Relaxed structures from a DFT study of interstitial Ta in InAl7N8 (Cm)

They can include metastable forms and reference structures, such as a clean host or a free molecule. Learned potentials proposed many of the starting structures, and made any amorphous part.

A periodic cell (Al28In4N32Ta, charge +5), relaxed in HSE06:
65
Lattice="-5.0701 6.3149 5.4776 5.0701 6.3149 -5.4776 -5.1002 6.3149 -5.4806" pbc="T T T"
Al -0.936 11.182 -8.101
N -0.703 9.471 -7.476
Al -2.624 15.786 -7.293
Al -2.764 9.472 -7.187
N -0.686 12.729 -7.222
Al -2.6 12.828 -7.195
Al 0.035 6.367 -5.46
N 1.954 6.371 -5.481
In 0.068 9.471 -5.496
N 2.163 9.472 -5.456
In -5.073 6.282 -5.431
N -2.978 6.285 -5.409
N -3.14 9.471 -5.382
In -5.073 12.66 -5.431
N -2.978 12.658 -5.408
Al -5.06 9.471 -5.335
N -3.028 15.787 -5.281
N -0.65 7.793 -4.509
Al -2.52 7.881 -4.518
Al 2.565 7.917 -4.49
N -5.74 7.974 -4.455
N -5.74 10.969 -4.455
Al -2.52 11.061 -4.518
N -0.651 11.15 -4.509
Al -2.259 14.082 -4.525
N -5.758 14.383 -4.427
N -5.756 17.188 -4.426
Ta -4.095 15.782 -3.604
N -3.059 4.6 -2.752
Al -0.047 7.887 -2.755
Al -0.047 11.055 -2.755
Al 0.102 4.8 -2.666
N 2.11 4.813 -2.667
N -3.209 7.849 -2.733
Al -5.112 7.903 -2.723
N 1.854 7.933 -2.696
Al -5.112 11.04 -2.723
N -3.209 11.093 -2.733
N -3.058 14.34 -2.749
Al -6.007 14.076 -2.624
Al -2.614 9.471 -2.018
N -0.674 6.314 -1.93
N -5.797 9.471 -1.949
N -0.705 9.471 -1.939
N -0.674 12.628 -1.931
N -0.336 3.157 -1.78
Al -2.573 6.302 -1.831
Al -2.572 12.639 -1.829
Al -2.211 3.155 -1.666
Al -7.669 12.429 -1.718
N -5.756 12.529 -1.745
In -5.02 9.472 -0.056
Al -0.883 9.471 -0.145
Al -5.036 6.261 0.018
N -3.117 6.255 -0.006
N -2.84 9.471 -0.049
Al -2.67 7.815 0.897
Al -2.669 11.127 0.898
Al -2.505 4.711 0.988
N -5.49 7.775 1.037
Al -7.327 11.177 0.95
N -5.488 11.168 1.037
N -3.216 4.695 2.781
Al -4.969 7.828 2.811
N -2.96 7.816 2.81

A periodic cell (Al28In4N32Ta, charge +4, net moment 1 μB), relaxed in HSE06:
65
Lattice="-5.0701 6.3149 5.4776 5.0701 6.3149 -5.4776 -5.1002 6.3149 -5.4806" pbc="T T T"
Al -0.221 11.197 -8.052
N -0.642 9.457 -7.483
Al -2.552 15.772 -7.354
Al -2.585 9.457 -7.284
Al -2.533 12.682 -7.28
N -0.616 12.726 -7.218
N 1.972 6.33 -5.472
N -3.131 9.457 -5.462
In 0.04 9.457 -5.468
N 2.132 9.457 -5.471
In -5.061 12.627 -5.486
N -2.965 12.613 -5.472
Al 0.058 6.321 -5.424
Al -5.082 9.457 -5.426
N -2.825 15.772 -5.382
Al -2.522 7.888 -4.565
Al -2.522 11.026 -4.565
N -0.647 7.762 -4.503
Al 2.572 7.9 -4.517
N -5.73 7.967 -4.484
N -5.73 10.947 -4.484
N -0.647 11.152 -4.503
Al -2.264 13.994 -4.523
N -5.741 14.342 -4.421
N -5.741 17.202 -4.422
Ta -4.152 15.772 -4.029
N -3.231 4.653 -2.794
N -3.2 7.849 -2.771
Al -5.092 7.907 -2.756
Al -0.021 7.86 -2.754
Al -5.092 11.006 -2.755
N -3.2 11.065 -2.771
Al -0.021 11.054 -2.755
N -3.231 14.261 -2.794
Al 0.068 4.741 -2.661
N 1.981 4.759 -2.666
N 1.897 7.888 -2.706
Al -5.292 14.031 -2.574
N -0.705 6.296 -1.957
N -5.736 9.457 -1.971
Al -2.624 9.457 -2.038
N -0.705 9.457 -1.954
N -0.705 12.617 -1.957
Al -2.404 3.142 -1.754
N -0.525 3.142 -1.809
Al -2.583 6.32 -1.834
Al -7.603 12.546 -1.802
Al -2.583 12.594 -1.834
N -5.686 12.502 -1.74
Al -0.972 9.457 -0.167
N -3.098 6.269 0.006
In -5.032 9.457 -0.036
N -2.842 9.457 -0.032
In -10.131 12.602 -0.009
N -8.035 12.616 0.005
Al -5.012 6.278 0.053
Al -2.498 4.699 0.961
N -5.523 7.762 1.042
Al -2.614 7.796 1.004
Al -2.614 11.118 1.004
Al -7.334 11.234 0.955
N -5.523 11.152 1.042
N -3.173 4.711 2.771
N -3.088 7.84 2.811
Al -5.002 7.858 2.817

A periodic cell (Al28In4N32Ta, charge +3, net moment 2 μB), relaxed in HSE06:
65
Lattice="-5.0701 6.3149 5.4776 5.0701 6.3149 -5.4776 -5.1002 6.3149 -5.4806" pbc="T T T"
Al -0.205 11.227 -8.066
N -0.636 9.472 -7.491
Al -2.585 9.472 -7.287
Al -2.535 12.697 -7.275
N -0.617 12.744 -7.216
N -2.957 6.313 -5.465
N 1.968 6.352 -5.468
N -3.119 9.472 -5.456
In 0.048 9.472 -5.476
N 2.14 9.472 -5.459
N -2.957 12.632 -5.465
In -5.052 12.652 -5.481
Al 0.053 6.335 -5.419
Al -5.071 9.472 -5.422
N -2.762 15.787 -5.376
Al -2.514 7.894 -4.555
Al -2.514 11.051 -4.555
Al -2.295 14.081 -4.558
N -0.639 7.785 -4.498
Al 2.578 7.915 -4.507
N -5.72 7.983 -4.482
N -5.72 10.962 -4.482
N -0.639 11.16 -4.498
N -5.786 14.326 -4.425
N -5.786 17.248 -4.425
Ta -4.204 15.787 -3.921
N -3.185 4.697 -2.759
Al -5.085 7.925 -2.751
N -3.193 7.865 -2.763
Al -5.085 11.02 -2.751
N -3.193 11.079 -2.763
N -3.185 14.247 -2.759
Al 0.058 4.762 -2.661
N 1.97 4.774 -2.66
Al -0.011 7.881 -2.748
N 1.905 7.908 -2.7
Al -0.011 11.063 -2.748
Al -5.274 14.033 -2.589
N -5.722 9.472 -1.973
Al -2.621 9.472 -2.018
N -0.69 6.322 -1.949
N -0.701 9.472 -1.946
N -0.69 12.622 -1.949
N -0.518 3.157 -1.799
Al -2.57 6.323 -1.837
Al -7.618 9.472 -1.82
Al -7.604 12.563 -1.797
Al -2.569 12.621 -1.837
Al -2.397 3.157 -1.745
N -5.687 12.516 -1.739
Al -0.949 9.472 -0.15
N -3.102 6.277 0.009
In -5.049 9.472 -0.024
N -2.844 9.472 -0.029
In -10.123 12.608 -0.004
Al -5.017 6.295 0.059
Al -7.365 11.178 0.919
Al -2.492 4.715 0.971
N -5.531 7.768 1.047
Al -2.618 7.808 1.003
Al -2.618 11.137 1.003
N -5.531 11.177 1.047
N -3.165 4.722 2.778
Al -5.012 7.868 2.816
N -3.1 7.856 2.818

A periodic cell (Al28In4N32Ta, charge +2, net moment 1 μB), relaxed in HSE06:
65
Lattice="-5.0701 6.3149 5.4776 5.0701 6.3149 -5.4776 -5.1002 6.3149 -5.4806" pbc="T T T"
Al -0.161 11.218 -8.093
N -0.628 9.457 -7.511
Al -2.574 9.457 -7.303
Al -2.531 12.672 -7.283
N -0.617 12.725 -7.22
N 1.957 6.341 -5.472
N -3.124 9.457 -5.469
In 0.042 9.457 -5.497
N 2.134 9.457 -5.477
In -5.053 12.649 -5.479
N -2.954 12.613 -5.472
Al 0.047 6.323 -5.426
Al -5.084 9.457 -5.44
N -2.679 15.772 -5.373
Al -2.519 7.882 -4.558
Al -2.519 11.032 -4.558
N -0.643 7.774 -4.505
Al 2.574 7.901 -4.521
N -5.723 7.971 -4.493
N -5.723 10.942 -4.493
N -0.643 11.14 -4.505
Al -2.301 14.066 -4.548
N -5.833 14.261 -4.4
N -5.833 17.282 -4.4
Ta -4.215 15.772 -3.989
N -3.181 4.716 -2.755
Al -5.089 7.908 -2.758
N -3.2 7.855 -2.769
Al -0.016 7.873 -2.753
Al -5.089 11.006 -2.758
Al -0.016 11.041 -2.753
N -3.2 11.059 -2.769
N -3.181 14.198 -2.755
Al 0.045 4.748 -2.659
N 1.948 4.756 -2.659
N 1.906 7.894 -2.706
Al -5.231 14.01 -2.616
N -5.717 9.457 -1.983
Al -2.63 9.457 -2.006
N -0.728 9.457 -1.977
N -0.691 6.316 -1.949
N -0.691 12.597 -1.949
Al -2.442 3.142 -1.793
N -0.545 3.142 -1.811
Al -2.573 6.311 -1.841
Al -7.616 9.457 -1.809
Al -7.602 12.556 -1.806
Al -2.573 12.603 -1.841
N -5.687 12.504 -1.742
Al -0.907 9.457 -0.15
N -3.114 6.258 0.005
In -5.073 9.457 -0.019
N -2.846 9.457 -0.033
In -10.123 12.58 -0.001
N -8.024 12.616 0.006
Al -5.023 6.276 0.052
Al -7.372 11.163 0.93
Al -2.496 4.698 0.957
N -5.53 7.74 1.049
Al -2.622 7.792 1.001
Al -2.622 11.122 1.001
N -5.53 11.174 1.049
N -3.164 4.705 2.772
N -3.121 7.843 2.819
Al -5.024 7.851 2.818

A periodic cell (Al28In4N32Ta, charge +1, net moment 2 μB), relaxed in HSE06:
65
Lattice="-5.0701 6.3149 5.4776 5.0701 6.3149 -5.4776 -5.1002 6.3149 -5.4806" pbc="T T T"
Al -0.076 11.058 -8.274
N -0.778 9.597 -7.398
Al -2.67 15.815 -7.361
Al -2.61 9.582 -7.256
Al -2.575 12.645 -7.339
N -0.617 12.65 -7.339
N -3.233 12.526 -5.591
N -3.402 16.007 -5.617
N -3.05 6.338 -5.465
In -0.024 9.512 -5.489
N 2.067 9.48 -5.473
Al -0.086 6.312 -5.443
N 1.85 6.325 -5.433
N -3.225 9.472 -5.449
Al -2.594 7.912 -4.554
Al -2.727 11.039 -4.571
N -0.714 7.828 -4.518
Al 2.485 7.898 -4.542
N -5.809 8.001 -4.508
N -0.739 11.312 -4.516
Ta -3.202 14.298 -4.544
N -5.809 14.351 -4.481
N -5.869 17.316 -4.505
N -5.763 10.918 -4.436
Al -1.213 13.052 -3.893
N -3.236 4.707 -2.779
Al -0.041 4.77 -2.771
Al -5.154 7.932 -2.767
N -3.246 7.921 -2.759
Al -0.052 7.908 -2.78
N 1.85 4.766 -2.743
N 1.854 7.905 -2.739
Al -5.148 11.039 -2.699
Al -0.021 11.046 -2.73
N -3.239 11.075 -2.731
Al -5.377 14.259 -2.642
N -3.49 14.276 -2.491
N -0.735 6.341 -2.089
N -0.758 12.728 -2.057
Al -2.581 6.306 -1.989
N -5.854 9.468 -1.963
Al -2.607 9.488 -1.861
N -0.689 9.501 -1.909
Al -2.549 3.161 -1.848
N -0.593 3.193 -1.808
Al -7.599 12.601 -1.782
N -5.728 12.591 -1.788
Al -2.778 12.681 -1.787
Al -4.783 6.23 -0.22
N -2.934 6.189 -0.134
In -0.275 6.284 -0.086
In -5.254 9.366 0.027
N -3.031 9.506 -0.048
Al -0.268 9.552 -0.049
In -0.044 12.639 -0.029
Al -0.061 3.167 0.051
Al -2.51 4.689 0.941
Al -2.764 7.892 0.941
Al -7.669 11.067 0.911
Al -2.638 11.051 0.926
N -5.79 11.136 0.974
N -4.773 7.622 1.065
N -3.217 4.792 2.708
N -2.964 7.927 2.921
Al -4.797 8.03 2.925

A periodic cell (Al28In4N32Ta, net moment 1 μB), relaxed in HSE06:
65
Lattice="-5.0701 6.3149 5.4776 5.0701 6.3149 -5.4776 -5.1002 6.3149 -5.4806" pbc="T T T"
Al -0.077 11.064 -8.279
N -0.766 9.605 -7.395
Al -2.673 15.824 -7.365
Al -2.567 12.661 -7.336
N -0.605 12.652 -7.335
Al -2.599 9.602 -7.244
N -3.481 16.049 -5.653
N -3.229 12.546 -5.595
N -3.046 6.345 -5.464
Al -0.076 6.302 -5.453
In -0.006 9.511 -5.491
N 2.086 9.476 -5.489
N 1.856 6.335 -5.447
Al -5.149 9.49 -5.425
N -3.216 9.49 -5.438
Al -2.587 7.921 -4.557
Al -2.72 11.065 -4.56
Ta -3.137 14.331 -4.555
N -0.707 7.829 -4.529
Al 2.495 7.896 -4.55
N -5.798 8.005 -4.504
N -0.736 11.297 -4.518
N -5.82 14.355 -4.485
N -5.899 17.32 -4.496
N -5.749 10.928 -4.433
Al -1.179 13.055 -3.887
N -3.237 4.707 -2.792
Al -0.031 4.771 -2.788
Al -5.15 7.947 -2.753
N -3.243 7.917 -2.769
Al -0.058 7.912 -2.787
N 1.851 7.913 -2.75
N 1.857 4.78 -2.737
Al -5.143 11.034 -2.68
Al -0.021 11.042 -2.727
N -3.241 11.076 -2.726
Al -5.377 14.267 -2.656
N -3.486 14.283 -2.513
N -0.723 6.342 -2.093
Al -2.571 6.303 -2.006
N -5.853 9.478 -1.963
N -0.752 12.72 -2.036
Al -2.529 3.16 -1.876
N -0.714 9.499 -1.923
N -0.571 3.194 -1.804
Al -2.645 9.485 -1.836
Al -7.59 12.606 -1.781
N -5.722 12.6 -1.795
Al -2.768 12.686 -1.808
Al -4.756 6.215 -0.213
N -2.908 6.168 -0.166
In -0.266 6.299 -0.084
Al -0.304 9.557 -0.053
N -3.068 9.494 -0.042
In -0.041 12.628 -0.013
In -5.604 9.192 0.141
Al -2.494 4.689 0.929
Al -2.776 7.906 0.936
Al -2.679 11.033 0.91
Al -7.663 11.058 0.898
N -5.775 11.15 0.963
N -4.677 7.53 1.125
N -3.214 4.801 2.692
Al -4.766 8.017 2.945
N -2.934 7.946 2.954

A periodic cell (Al28In4N32Ta, charge -1, net moment 2 μB), relaxed in HSE06:
65
Lattice="-5.0701 6.3149 5.4776 5.0701 6.3149 -5.4776 -5.1002 6.3149 -5.4806" pbc="T T T"
Al -0.072 11.056 -8.284
N -0.779 9.609 -7.396
Al -2.56 12.652 -7.394
N -0.596 12.65 -7.354
Al -2.689 15.818 -7.36
Al -2.61 9.613 -7.238
N -3.196 12.507 -5.702
N -3.495 16.068 -5.664
Al -0.062 6.3 -5.462
N 1.867 6.33 -5.479
N -3.039 6.352 -5.457
In 0 9.512 -5.497
N 2.094 9.502 -5.466
Al -5.133 9.5 -5.417
N -3.207 9.507 -5.422
Al -2.583 7.931 -4.556
Al 2.498 7.898 -4.578
N -0.701 7.826 -4.533
N -5.792 8.006 -4.511
Al -2.74 11.129 -4.536
N -0.722 11.286 -4.511
Ta -3.15 14.302 -4.506
N -5.855 14.358 -4.475
N -5.898 17.309 -4.5
N -5.743 10.938 -4.433
Al -1.196 13.035 -3.874
N -3.23 4.724 -2.794
Al -0.027 4.777 -2.792
N 1.856 4.768 -2.778
Al -5.147 7.948 -2.757
N -3.241 7.908 -2.769
Al -0.054 7.907 -2.788
N 1.853 7.915 -2.783
Al -5.149 11.023 -2.673
N -3.267 11.013 -2.695
Al -0.018 11.036 -2.717
Al -5.356 14.267 -2.656
N -3.494 14.367 -2.424
N -0.718 6.342 -2.078
Al -2.565 6.307 -1.998
N -5.872 9.466 -1.961
N -0.735 12.711 -2.021
N -0.715 9.483 -1.92
Al -2.794 12.699 -1.894
Al -2.52 3.196 -1.849
N -0.562 3.207 -1.794
Al -2.649 9.465 -1.822
Al -7.594 12.615 -1.775
N -5.726 12.599 -1.796
Al -4.769 6.21 -0.211
N -2.918 6.169 -0.168
In -0.202 6.32 -0.064
Al -0.279 9.54 -0.05
N -3.092 9.471 -0.037
In -0.036 12.619 -0.013
In -5.638 9.173 0.155
Al -2.486 4.71 0.937
Al -2.783 7.896 0.947
Al -2.679 11.021 0.878
Al -7.663 11.054 0.892
N -5.773 11.154 0.961
N -4.682 7.511 1.136
N -3.208 4.808 2.696
Al -4.783 8.011 2.949
N -2.951 7.953 2.971

A periodic cell (Al28In4N32Ta, charge -2, net moment 1 μB), relaxed in HSE06:
65
Lattice="-5.0701 6.3149 5.4776 5.0701 6.3149 -5.4776 -5.1002 6.3149 -5.4806" pbc="T T T"
Al -0.075 11.058 -8.28
N -0.799 9.62 -7.393
Al -2.551 12.667 -7.369
N -0.589 12.653 -7.358
Al -2.684 15.812 -7.349
Al -2.624 9.618 -7.225
N -3.223 12.463 -5.706
N -3.537 16.085 -5.679
N 1.872 6.325 -5.481
In 0.028 9.523 -5.517
N 2.122 9.491 -5.496
N -3.024 6.331 -5.437
Al -5.124 9.508 -5.404
N -3.198 9.503 -5.402
N -0.686 7.834 -4.55
Al -2.57 7.924 -4.559
Al 2.51 7.895 -4.584
N -5.78 8.003 -4.51
Al -2.727 11.133 -4.534
N -0.716 11.302 -4.519
N -5.846 14.346 -4.469
Ta -3.17 14.345 -4.474
N -5.896 17.317 -4.493
N -5.747 10.943 -4.426
Al -1.212 13.088 -3.895
N -3.243 4.73 -2.783
Al -0.018 4.783 -2.796
N 1.861 4.776 -2.775
N -3.236 7.906 -2.773
Al -0.05 7.913 -2.801
N 1.854 7.919 -2.786
Al -5.144 7.952 -2.754
Al -5.154 11.026 -2.672
N -3.27 11.014 -2.697
Al -0.023 11.054 -2.729
Al -5.395 14.261 -2.642
N -3.572 14.335 -2.36
N -0.724 6.352 -2.091
Al -2.569 6.302 -1.993
N -5.859 9.473 -1.966
N -0.727 12.718 -2.018
Al -2.486 3.142 -1.948
N -0.715 9.489 -1.945
Al -2.791 12.702 -1.902
N -0.524 3.229 -1.768
Al -2.643 9.466 -1.83
Al -7.609 12.6 -1.764
N -5.75 12.583 -1.79
Al -4.773 6.233 -0.209
N -2.917 6.171 -0.165
In -0.196 6.316 -0.073
Al -0.316 9.539 -0.055
N -3.022 9.477 -0.041
Al -5.128 12.609 0.009
In -0.023 12.614 -0.012
In -5.748 9.113 0.176
Al -2.485 4.698 0.924
Al -2.777 7.905 0.945
Al -7.65 11.011 0.915
Al -2.673 11.028 0.886
N -5.749 11.142 0.95
N -4.656 7.526 1.142
N -3.213 4.803 2.686
Al -4.791 8.027 2.942
N -2.948 7.949 2.987

A periodic cell (Al28In4N32Ta, charge -3), relaxed in HSE06:
65
Lattice="-5.0701 6.3149 5.4776 5.0701 6.3149 -5.4776 -5.1002 6.3149 -5.4806" pbc="T T T"
In -0.036 12.619 -10.933
Al -0.088 11.049 -8.23
Al -2.489 12.563 -7.438
N -0.87 9.617 -7.331
N -0.543 12.652 -7.32
Al -2.708 15.765 -7.263
Al -2.72 9.588 -7.212
N -2.794 11.938 -5.808
N -3.669 16.227 -5.67
Al -0.01 6.341 -5.462
N 1.896 6.351 -5.508
In 0.082 9.447 -5.503
N -3.006 6.313 -5.416
N -3.225 9.29 -5.376
Al -5.116 9.483 -5.389
N 2.181 9.525 -5.417
In -4.796 12.778 -5.395
Al -1.811 13.199 -4.758
Al 2.536 7.891 -4.553
Al -2.54 7.83 -4.49
N -0.658 7.809 -4.47
Al -2.547 10.78 -4.491
N -5.634 11.017 -4.46
N -0.631 11.163 -4.473
N -5.769 8.008 -4.441
N -5.935 14.432 -4.382
N -5.952 17.369 -4.424
Ta -3.323 14.901 -4.238
N 1.829 4.735 -2.824
N 1.882 7.872 -2.754
N -3.234 4.801 -2.66
Al -0.013 4.796 -2.71
Al -5.109 7.944 -2.696
N -3.191 7.89 -2.701
Al -0.025 7.897 -2.712
N -3.227 11.024 -2.718
Al -5.125 11.051 -2.68
Al -0.019 11.092 -2.714
Al -5.47 14.289 -2.587
N -3.608 14.399 -2.262
Al -2.666 12.758 -2.007
N -0.623 6.353 -1.888
N -5.851 9.494 -1.942
N -0.73 9.495 -1.913
N -0.737 12.648 -1.926
Al -2.463 3.231 -1.803
N -0.537 3.185 -1.768
Al -2.479 6.341 -1.83
Al -2.638 9.48 -1.815
Al -7.66 12.606 -1.767
N -5.774 12.605 -1.771
Al -4.729 6.093 -0.127
N -2.907 6.204 -0.04
N -3.065 9.481 -0.033
Al -0.464 9.589 -0.019
In -5.668 9.307 0.183
Al -2.713 11.054 0.877
Al -2.383 4.746 0.988
N -4.979 7.499 0.969
Al -2.806 7.897 0.972
Al -7.598 11.096 1.015
N -5.706 11.261 1.034
N -3.177 4.775 2.724
Al -5.066 7.867 2.78
N -3.137 7.907 2.91

A periodic cell (Al28In4N32Ta, charge +3), relaxed in HSE06:
65
Lattice="-5.0701 6.3149 5.4776 5.0701 6.3149 -5.4776 -5.1002 6.3149 -5.4806" pbc="T T T"
Al -0.172 11.205 -8.07
N -0.633 9.457 -7.494
Al -2.573 9.457 -7.295
Al -2.528 12.674 -7.28
N -0.615 12.724 -7.214
N 1.966 6.333 -5.47
N -3.133 9.457 -5.469
In 0.037 9.457 -5.481
N 2.13 9.457 -5.481
In -5.06 12.634 -5.479
N -2.961 12.612 -5.47
Al 0.056 6.321 -5.425
Al -5.092 9.457 -5.437
N -2.754 15.772 -5.375
Al -2.524 7.89 -4.561
Al -2.524 11.024 -4.561
N -0.648 7.765 -4.504
Al 2.57 7.902 -4.522
N -5.73 7.972 -4.487
N -5.73 10.941 -4.486
N -0.648 11.149 -4.504
Al -2.272 14.003 -4.507
N -5.78 14.294 -4.394
N -5.78 17.25 -4.394
Ta -4.165 15.772 -4.097
N -3.221 4.689 -2.778
Al -5.093 7.906 -2.755
N -3.204 7.853 -2.77
Al -0.023 7.866 -2.754
Al -5.093 11.008 -2.755
Al -0.023 11.048 -2.754
N -3.204 11.061 -2.77
N -3.222 14.224 -2.779
Al 0.06 4.741 -2.656
N 1.965 4.757 -2.662
N 1.9 7.89 -2.705
Al -5.242 14.024 -2.592
N -0.703 6.303 -1.953
N -5.728 9.457 -1.971
Al -2.629 9.457 -2.023
N -0.728 9.457 -1.979
N -0.703 12.61 -1.953
Al -7.618 9.457 -1.857
Al -2.444 3.142 -1.794
N -0.547 3.142 -1.814
Al -2.586 6.316 -1.836
Al -7.598 12.555 -1.803
Al -2.586 12.598 -1.837
N -5.685 12.505 -1.736
Al -0.931 9.457 -0.163
N -3.104 6.266 0.008
In -5.039 9.457 -0.026
N -2.838 9.457 -0.032
In -10.13 12.595 -0.002
N -8.031 12.617 0.007
Al -5.015 6.278 0.053
Al -2.5 4.697 0.955
N -5.524 7.753 1.047
Al -2.604 7.795 1.007
Al -2.604 11.119 1.007
Al -7.342 11.226 0.971
N -5.524 11.161 1.048
N -3.17 4.709 2.773
N -3.105 7.842 2.816
Al -5.01 7.858 2.822

A periodic cell (Al28In4N32Ta, charge +2, net moment 3 μB), relaxed in HSE06:
65
Lattice="-5.0701 6.3149 5.4776 5.0701 6.3149 -5.4776 -5.1002 6.3149 -5.4806" pbc="T T T"
Al -0.171 11.215 -8.071
N -0.647 9.457 -7.503
Al -2.585 9.457 -7.296
Al -2.536 12.679 -7.28
N -0.621 12.73 -7.221
N 1.959 6.341 -5.478
N -3.123 9.457 -5.461
In 0.046 9.457 -5.495
N 2.14 9.457 -5.477
N -2.948 12.623 -5.466
In -5.047 12.659 -5.475
Al 0.048 6.322 -5.425
Al -5.078 9.457 -5.435
N -2.633 15.772 -5.403
Al -2.517 7.876 -4.56
Al -2.517 11.038 -4.56
Al -2.293 14.096 -4.557
N -0.642 7.775 -4.506
Al 2.577 7.899 -4.522
N -5.72 7.967 -4.498
N -5.72 10.948 -4.498
N -0.642 11.139 -4.506
N -5.84 14.279 -4.409
N -5.84 17.265 -4.409
Ta -4.26 15.771 -3.965
N -3.179 4.696 -2.759
N -3.195 7.844 -2.77
Al -5.084 7.905 -2.765
Al -0.015 7.872 -2.754
Al -5.084 11.009 -2.765
Al -0.015 11.042 -2.754
N -3.195 11.07 -2.77
N -3.179 14.218 -2.758
Al 0.047 4.753 -2.654
N 1.949 4.76 -2.651
N 1.904 7.895 -2.712
Al -5.241 14.014 -2.594
N -5.704 9.457 -2.004
Al -2.643 9.457 -2.018
N -0.728 9.457 -1.967
N -0.688 6.32 -1.944
N -0.688 12.594 -1.944
Al -2.419 3.142 -1.784
N -0.532 3.142 -1.807
Al -2.57 6.297 -1.845
Al -7.608 9.457 -1.817
Al -7.606 12.549 -1.803
Al -2.569 12.617 -1.845
N -5.691 12.499 -1.744
Al -0.934 9.457 -0.153
N -3.111 6.258 0
In -5.105 9.457 -0.025
N -2.854 9.457 -0.04
In -10.117 12.57 0.002
N -8.018 12.605 0.012
Al -5.022 6.277 0.053
Al -7.364 11.133 0.92
Al -2.493 4.7 0.956
Al -2.64 7.794 1.005
Al -2.641 11.12 1.005
N -5.518 7.735 1.056
N -5.518 11.179 1.056
N -3.166 4.704 2.765
Al -5.022 7.846 2.823
N -3.121 7.839 2.826

A periodic cell (Al28In4N32Ta, charge +5), relaxed in DD-RSH-CAM:
65
Lattice="-5.0701 6.3149 5.4776 5.0701 6.3149 -5.4776 -5.1002 6.3149 -5.4806" pbc="T T T"
Al -0.944 11.177 -8.104
N -0.706 9.471 -7.478
Al -2.62 15.786 -7.297
Al -2.766 9.472 -7.188
N -0.689 12.723 -7.226
Al -2.598 12.827 -7.195
Al 0.033 6.369 -5.46
N 1.954 6.371 -5.481
In 0.066 9.471 -5.497
N 2.165 9.472 -5.455
In -5.073 6.283 -5.43
N -2.975 6.286 -5.411
N -3.139 9.471 -5.383
In -5.074 12.66 -5.429
N -2.975 12.658 -5.41
Al -5.06 9.471 -5.333
N -3.019 15.788 -5.275
N -0.65 7.792 -4.506
Al -2.518 7.881 -4.518
Al 2.567 7.919 -4.49
N -5.74 7.976 -4.453
N -5.74 10.966 -4.453
Al -2.518 11.062 -4.518
N -0.65 11.151 -4.506
Al -2.256 14.077 -4.526
N -5.762 14.384 -4.427
N -5.759 17.187 -4.426
Ta -4.087 15.781 -3.604
N -3.052 4.597 -2.756
Al -0.047 7.888 -2.753
Al -0.047 11.054 -2.753
N -3.051 14.343 -2.752
Al 0.098 4.8 -2.669
N 2.109 4.812 -2.669
N -3.21 7.85 -2.734
Al -5.113 7.901 -2.723
N 1.855 7.932 -2.694
Al -5.114 11.042 -2.723
N -3.21 11.091 -2.733
Al -6.014 14.081 -2.627
N -5.795 9.471 -1.951
Al -2.613 9.471 -2.017
N -0.674 6.314 -1.932
N -0.709 9.471 -1.933
N -0.673 12.628 -1.932
N -0.337 3.157 -1.78
Al -2.57 6.303 -1.831
Al -2.57 12.637 -1.829
Al -2.209 3.155 -1.663
Al -7.668 12.431 -1.719
N -5.759 12.535 -1.749
In -5.024 9.472 -0.053
Al -0.893 9.471 -0.14
Al -5.038 6.26 0.018
N -3.117 6.256 -0.006
N -2.841 9.471 -0.048
Al -2.671 7.815 0.897
Al -2.668 11.126 0.897
Al -7.323 11.182 0.949
Al -2.503 4.709 0.988
N -5.491 7.77 1.035
N -5.488 11.173 1.035
N -3.215 4.696 2.784
Al -4.973 7.828 2.808
N -2.961 7.817 2.809

A periodic cell (Al28In4N32Ta, charge +4, net moment 1 μB), relaxed in DD-RSH-CAM:
65
Lattice="-5.0701 6.3149 5.4776 5.0701 6.3149 -5.4776 -5.1002 6.3149 -5.4806" pbc="T T T"
Al -0.223 11.193 -8.055
N -0.645 9.457 -7.484
Al -2.588 9.457 -7.285
Al -2.532 12.681 -7.279
N -0.615 12.721 -7.222
N 1.972 6.33 -5.471
N -3.13 9.457 -5.461
In 0.038 9.457 -5.467
N 2.134 9.457 -5.47
In -5.062 12.625 -5.486
N -2.962 12.611 -5.473
Al 0.057 6.323 -5.424
Al -5.083 9.457 -5.424
N -2.822 15.772 -5.381
Al -2.519 7.887 -4.564
Al -2.519 11.027 -4.564
N -0.646 7.761 -4.5
Al 2.574 7.901 -4.517
N -5.73 7.97 -4.482
N -5.729 10.944 -4.481
N -0.646 11.153 -4.5
Al -2.263 13.99 -4.524
N -5.741 14.345 -4.423
N -5.741 17.199 -4.424
Ta -4.147 15.772 -4.033
N -3.229 4.651 -2.795
Al -5.092 7.907 -2.755
N -3.2 7.851 -2.77
Al -0.022 7.86 -2.753
Al -5.092 11.006 -2.755
N -3.2 11.063 -2.77
Al -0.022 11.054 -2.753
N -3.23 14.262 -2.796
Al 0.065 4.742 -2.664
N 1.978 4.759 -2.668
N 1.898 7.888 -2.705
Al -5.293 14.036 -2.577
N -0.706 6.297 -1.958
N -5.734 9.457 -1.972
Al -2.623 9.457 -2.038
N -0.705 12.617 -1.959
Al -7.619 9.457 -1.879
N -0.707 9.457 -1.947
Al -2.403 3.142 -1.752
N -0.525 3.142 -1.81
Al -2.582 6.323 -1.833
Al -7.602 12.548 -1.802
Al -2.582 12.591 -1.833
N -5.685 12.508 -1.744
Al -0.981 9.457 -0.162
N -3.098 6.269 0.007
In -5.036 9.457 -0.033
N -2.842 9.457 -0.03
In -10.132 12.603 -0.009
N -8.032 12.618 0.005
Al -5.013 6.277 0.054
Al -2.496 4.698 0.961
N -5.526 7.757 1.041
Al -2.612 7.796 1.006
Al -2.613 11.118 1.006
Al -7.333 11.239 0.954
N -5.526 11.157 1.041
N -3.172 4.712 2.772
N -3.092 7.84 2.81
Al -5.005 7.857 2.813
